Relaxed surfaces of ZnB2O4 (I-4)

Miller indices refer to the conventional cell with roughly a = 4.1 Å, c = 6.8 Å. A slab's termination, or an adsorbate's site, needn't be the most stable one. Unless it was free, the lattice is the bulk crystal's, which may come from another functional.

A (112) slab (20 B, 40 O and 10 Zn atoms), relaxed in r2SCAN with the first 28 atoms held:
70
Lattice="7.4114 0 0 2.1164 7.1028 0 0 0 24.9682" pbc="T T F"
O 2.772 1.746 11.387
O 7.194 2.288 11.377
O 7.536 5.297 11.387
O 4.547 5.839 11.377
O 5.044 1.179 11.815
O 4.447 3.483 11.821
O 2.397 4.73 11.815
O 9.211 7.034 11.821
B 6.486 1.241 12.151
B 3.971 2.129 12.151
Zn 1.457 3.017 12.151
B 3.838 4.793 12.151
B 8.735 5.681 12.151
Zn 6.22 6.568 12.151
O 6.611 1.567 13.591
O 3.621 2.11 13.581
O 3.963 5.119 13.591
O 8.385 5.661 13.581
O 1.471 1 14.019
O 8.286 3.305 14.024
O 6.235 4.552 14.019
O 5.638 6.856 14.024
B 2.913 1.063 14.355
B 7.81 1.951 14.355
Zn 5.295 2.839 14.355
B 7.677 4.615 14.355
B 5.162 5.502 14.355
Zn 2.648 6.39 14.355
O 6.697 2.379 6.74
O 3.539 1.603 6.941
Zn 6.809 4.1 7.021
O 7.221 5.837 7.005
O 6.942 0.203 7.505
O 4.083 3.881 7.514
O 2.022 4.993 7.475
B 6.688 1.507 7.737
Zn 6.052 7.102 7.74
B 3.63 2.586 7.801
B 8.47 6.033 7.78
B 3.233 4.849 8.033
O 6.433 1.907 9.113
O 3.655 5.602 9.128
O 3.421 2.449 9.206
O 8.094 6.03 9.225
O 3.271 0.099 9.608
O 1.252 1.385 9.611
O 8.021 3.688 9.624
O 5.938 4.883 9.594
B 7.625 2.37 9.92
B 4.902 5.859 9.942
Zn 2.313 6.85 9.928
B 2.66 1.417 9.956
Zn 5.131 3.128 10.002
B 7.442 4.951 9.958
O 3.071 1.433 15.737
O 7.429 1.819 15.828
O 7.761 4.913 15.751
O 4.76 5.475 15.751
B 6.624 0.733 16.245
O 4.713 3.136 16.329
O 1.974 6.586 16.29
B 8.841 5.229 16.495
O 5.326 0.802 16.561
B 4.219 1.755 16.704
B 4.852 4.494 16.743
Zn 1.912 2.563 16.872
O 2.087 4.379 17.267
Zn 5.386 6.764 17.778
O 3.499 1.522 17.939
O 5.145 4.953 17.973

A (123) slab (16 B, 32 O and 8 Zn atoms), relaxed in r2SCAN with the first 21 atoms held:
56
Lattice="4.4297 0 0 -1.9926 9.1813 0 0 0 25.0249" pbc="T T F"
O 3.46 4.308 10.461
Zn 0.444 1.058 10.924
O 0.86 2.969 11.248
B 0.667 8.797 11.281
B -1.548 7.355 11.637
O 3.068 0.955 11.736
O -0.737 8.594 11.677
O 1.467 7.721 11.887
Zn 2.881 4.471 12.35
B 0.667 3.029 12.707
O -1.133 6.382 12.675
B 2.881 1.587 13.063
O 3.693 2.826 13.103
O 1.076 4.368 13.162
O 1.467 1.952 13.313
Zn 0.889 7.884 13.776
O 3.297 0.614 14.101
B -1.326 6.442 14.133
B 0.889 5 14.49
O 1.7 6.239 14.529
O -0.917 7.781 14.589
O 0.655 2.143 6.967
O -1.227 7.247 6.983
B 0.071 7.644 7.278
O 0.433 8.888 7.502
Zn 2.179 3.095 7.65
B 2.364 6.392 7.611
O 0.977 6.578 7.579
B 0.241 1.948 8.273
O 2.803 5.307 8.359
O 3.233 1.706 8.587
B 2.383 0.514 8.707
O 0.603 3.333 8.928
O 1.019 0.906 9.074
Zn 0.501 6.826 9.679
B 2.648 5.306 9.836
O 0.876 8.73 9.84
B 0.437 3.911 10.173
O 1.268 5.174 10.288
O -1.369 6.714 10.299
O -0.523 5.383 14.774
Zn 0.904 2.1 15.154
O 1.28 4.016 15.505
B 3.081 0.614 15.58
B -1.09 8.395 15.92
O 1.691 0.458 15.956
O 3.622 1.902 16.13
O 1.891 8.701 16.144
Zn -1.092 5.552 16.692
B 3.225 2.875 17.025
B 1.143 4.092 16.989
O -0.744 7.461 16.993
Zn 1.148 7.2 17.064
O -0.293 3.869 17.365
O 1.949 2.977 17.466
O 1.557 5.398 17.464
